Relaxed point defects in NiSi (Pmmn)

Each is one defect in a periodic cell, named by the atoms that it adds and removes. Nearby atoms may have rearranged, and its site needn't be the most stable one. Unless it was free, the lattice is the bulk crystal's, which may come from another functional.

One Ni vacancy (Ni31Si32), relaxed in r2SCAN:
63
Lattice="0 0 -9.3382 5.926 -6.5439 4.6691 -5.926 -6.5439 -4.6691" pbc="T T T"
Si -2.248 -8.982 -10.955
Si -5.185 -5.726 -11
Si -2.227 -5.726 -10.942
Ni -3.708 -7.363 -10.066
Ni -2.205 -9.011 -8.612
Ni 0.741 -9.02 -8.602
Ni -5.185 -5.726 -8.624
Ni -2.229 -5.726 -8.605
Ni 0.741 -5.726 -8.606
Ni -2.205 -2.441 -8.612
Ni 0.741 -2.432 -8.602
Si -0.678 -10.671 -7.74
Si -3.708 -7.368 -7.741
Si -0.743 -7.365 -7.736
Si -0.743 -4.087 -7.736
Si -0.678 -0.781 -7.74
Si -2.196 -9.014 -6.286
Si 0.741 -8.972 -6.261
Si 3.678 -9.014 -6.286
Si -5.185 -5.726 -6.253
Si -2.26 -5.726 -6.267
Si 0.741 -5.726 -6.276
Si 3.742 -5.726 -6.267
Si 0.741 -2.48 -6.261
Si -2.196 -2.438 -6.286
Ni -0.737 -10.633 -5.397
Ni 2.218 -10.633 -5.397
Ni -3.72 -7.364 -5.407
Ni -0.752 -7.343 -5.398
Ni 2.234 -7.343 -5.398
Ni -0.752 -4.109 -5.398
Ni 2.234 -4.109 -5.398
Ni -0.737 -0.819 -5.397
Ni -2.239 -8.985 -3.943
Ni 0.741 -8.988 -3.938
Ni -2.268 -5.726 -3.934
Ni 0.741 -5.726 -3.935
Ni 3.749 -5.726 -3.934
Ni 0.741 -2.464 -3.938
Si -0.737 -10.628 -3.072
Si 2.218 -10.628 -3.072
Si -0.756 -7.356 -3.066
Si 2.238 -7.356 -3.066
Si -3.766 -7.325 -3.071
Si -0.756 -4.096 -3.066
Si 2.238 -4.096 -3.066
Si -0.737 -0.824 -3.072
Si 0.741 -8.994 -1.604
Si 0.741 -5.726 -1.604
Si 3.708 -5.726 -1.604
Si 0.741 -2.458 -1.604
Ni -0.725 -10.632 -0.738
Ni 2.206 -10.632 -0.738
Ni -0.745 -7.366 -0.732
Ni 2.226 -7.366 -0.732
Ni -0.745 -4.086 -0.732
Ni 2.226 -4.086 -0.732
Ni -0.725 -0.82 -0.738
Ni 3.687 -9.011 0.726
Ni 3.711 -5.726 0.734
Si 2.16 -10.671 1.598
Si 2.225 -7.365 1.602
Si 2.225 -4.087 1.602

One Si vacancy (Ni32Si31), relaxed in r2SCAN:
63
Lattice="0 0 -9.3382 5.926 -6.5439 4.6691 -5.926 -6.5439 -4.6691" pbc="T T T"
Ni -5.185 -5.726 -13.395
Si -2.221 -8.995 -10.937
Si -2.405 -5.726 -10.927
Si -2.221 -2.457 -10.937
Ni -3.685 -7.448 -10.046
Ni -2.162 -9.046 -8.581
Ni 0.741 -8.924 -8.615
Ni -5.185 -5.726 -8.595
Ni -2.284 -5.726 -8.603
Ni 0.741 -5.726 -8.603
Ni 0.741 -2.527 -8.615
Ni -2.162 -2.406 -8.581
Si -3.731 -7.387 -7.753
Si -0.598 -10.701 -7.7
Si -0.768 -7.346 -7.735
Si -0.768 -4.106 -7.735
Si -0.598 -0.751 -7.7
Si -2.224 -9.001 -6.267
Si 0.741 -9.012 -6.258
Si -5.185 -5.726 -6.32
Si -2.265 -5.726 -6.27
Si 0.741 -5.726 -6.268
Si 3.747 -5.726 -6.27
Si 0.741 -2.44 -6.258
Ni -0.76 -10.548 -5.377
Ni 2.241 -10.548 -5.377
Ni -3.73 -7.391 -5.42
Ni -0.759 -7.348 -5.399
Ni 2.24 -7.348 -5.399
Ni -0.759 -4.104 -5.399
Ni 2.24 -4.104 -5.399
Ni -0.76 -0.904 -5.377
Ni -2.283 -8.949 -3.911
Ni 0.741 -8.944 -3.926
Ni -2.289 -5.726 -3.941
Ni 0.741 -5.726 -3.934
Ni 3.77 -5.726 -3.941
Ni 0.741 -2.507 -3.926
Si -0.714 -10.609 -3.084
Si 2.195 -10.609 -3.084
Si -0.791 -7.329 -3.059
Si 2.273 -7.329 -3.059
Si -0.791 -4.123 -3.059
Si 2.273 -4.123 -3.059
Si -0.714 -0.843 -3.084
Si -3.846 -7.295 -3.031
Si 3.702 -8.995 -1.598
Si 0.741 -8.935 -1.602
Si 0.741 -5.726 -1.608
Si 3.887 -5.726 -1.588
Si 0.741 -2.517 -1.602
Ni -0.714 -10.605 -0.751
Ni 2.196 -10.605 -0.751
Ni -0.714 -0.847 -0.751
Ni -0.784 -7.319 -0.737
Ni 2.266 -7.319 -0.737
Ni -0.784 -4.133 -0.737
Ni 2.266 -4.133 -0.737
Ni 3.766 -5.726 0.735
Ni 3.643 -9.046 0.758
Si 2.08 -10.701 1.638
Si 2.25 -7.346 1.603
Si 2.25 -4.106 1.603
